Relaxed crystal structures

InSi3N5 (Imm2), relaxed in r2SCAN:
{"group": "Imm2", "cell": {"a": 2.975, "b": 13.997, "c": 5.112}, "sites": [["In", "2a", 0, 0, 0], ["Si", "2b", 0, 0.5, 0.0565], ["Si", "4d", 0, 0.2877, 0.2928], ["N", "2a", 0, 0, 0.3913], ["N", "4d", 0, 0.2488, 0.9588], ["N", "4d", 0, 0.41, 0.2926]]}

InSi3N5 (P21), relaxed in r2SCAN:
{"group": "P2_1", "cell": {"a": 8.058, "b": 4.929, "c": 5.575, "beta": 110.04}, "sites": [["In", "2a", 0.1862, 0.99, 0.9683], ["Si", "2a", 0, 0.01, 0.37], ["Si", "2a", 0.4054, -0.0212, 0.5396], ["Si", "2a", 0.3984, 0.474, 0.8567], ["N", "2a", -0.0035, 0.3539, 0.3591], ["N", "2a", 0.1982, 0.9145, 0.3351], ["N", "2a", 0.1958, 0.4082, 0.8681], ["N", "2a", 0.4553, 0.3267, 0.6068], ["N", "2a", 0.4415, 0.8324, 0.854]]}

InSi3N5 (P21), relaxed in r2SCAN:
{"group": "P2_1", "cell": {"a": 8.396, "b": 5.1, "c": 5.097, "beta": 107.21}, "sites": [["In", "2a", 0.3778, 0.49, 0.8579], ["Si", "2a", 0.0111, -0.0196, 0.3466], ["Si", "2a", 0.1842, -0.0066, 0.9225], ["Si", "2a", 0.392, -0.0089, 0.5148], ["N", "2a", 0.9589, 0.3198, 0.3357], ["N", "2a", 0.1987, 0.9303, 0.2637], ["N", "2a", 0.1546, 0.3215, 0.8665], ["N", "2a", 0.448, 0.3134, 0.5317], ["N", "2a", 0.3738, 0.9125, 0.8465]]}

InSi3N5 (Pna21), relaxed in r2SCAN:
{"group": "Pna2_1", "cell": {"a": 5.405, "b": 15.913, "c": 4.89}, "sites": [["In", "4a", 0.3364, 0.188, 0.98], ["Si", "4a", 0.3386, -0.0048, -0.0211], ["Si", "4a", 0.8295, 0.0918, -0.0201], ["Si", "4a", 0.7165, 0.1966, 0.4769], ["N", "4a", 0.3759, 0.9788, 0.3304], ["N", "4a", 0.136, 0.0767, 0.9143], ["N", "4a", 0.7578, 0.0976, 0.3263], ["N", "4a", 0.4309, 0.2312, 0.3787], ["N", "4a", 0.7257, 0.1876, 0.834]]}

AlSi3N5 (Pna21), relaxed in r2SCAN:
{"group": "Pna2_1", "cell": {"a": 5.252, "b": 15.188, "c": 4.814}, "sites": [["Al", "4a", 0.3449, 0.1959, 0.98], ["Si", "4a", 0.3393, 0.0011, -0.0238], ["Si", "4a", 0.8373, 0.0976, -0.0231], ["Si", "4a", 0.6955, 0.1983, 0.4687], ["N", "4a", 0.3605, 0.9805, 0.331], ["N", "4a", 0.1566, 0.0941, 0.9116], ["N", "4a", 0.7693, 0.0955, 0.3291], ["N", "4a", 0.402, 0.2249, 0.3487], ["N", "4a", 0.6962, 0.1971, 0.8377]]}

InSi3N5 (Cc), relaxed in r2SCAN:
{"group": "Cc", "cell": {"a": 5.05, "b": 15.967, "c": 5.275, "beta": 104.74}, "sites": [["In", "4a", 0, 0.9373, 0.667], ["Si", "4a", -0.0079, 0.7448, 0.6737], ["Si", "4a", -0.0111, 0.8419, 0.1583], ["Si", "4a", -0.0077, 0.5537, 0.6758], ["N", "4a", 0.8553, 0.766, 0.3237], ["N", "4a", 0.8842, 0.8274, 0.8278], ["N", "4a", 0.8508, 0.9364, 0.2497], ["N", "4a", 0.8449, 0.6496, 0.7335], ["N", "4a", 0.9003, 0.5256, 0.3537]]}

InSi3N5 (P212121), relaxed in r2SCAN:
{"group": "P2_12_12_1", "cell": {"a": 5.404, "b": 15.923, "c": 4.899}, "sites": [["In", "4a", 0.5672, 0.1856, -0.0567], ["Si", "4a", 0.5865, 0.9944, 0.0791], ["Si", "4a", 0.0756, 0.0922, 0.0809], ["Si", "4a", 0.9622, 0.1977, 0.5683], ["N", "4a", 0.6311, 0.9775, 0.4282], ["N", "4a", 0.3797, 0.0738, 1.0098], ["N", "4a", 0.01, 0.0985, 0.4262], ["N", "4a", 0.6562, 0.2244, 0.5272], ["N", "4a", 0.9841, 0.1875, 0.9284]]}
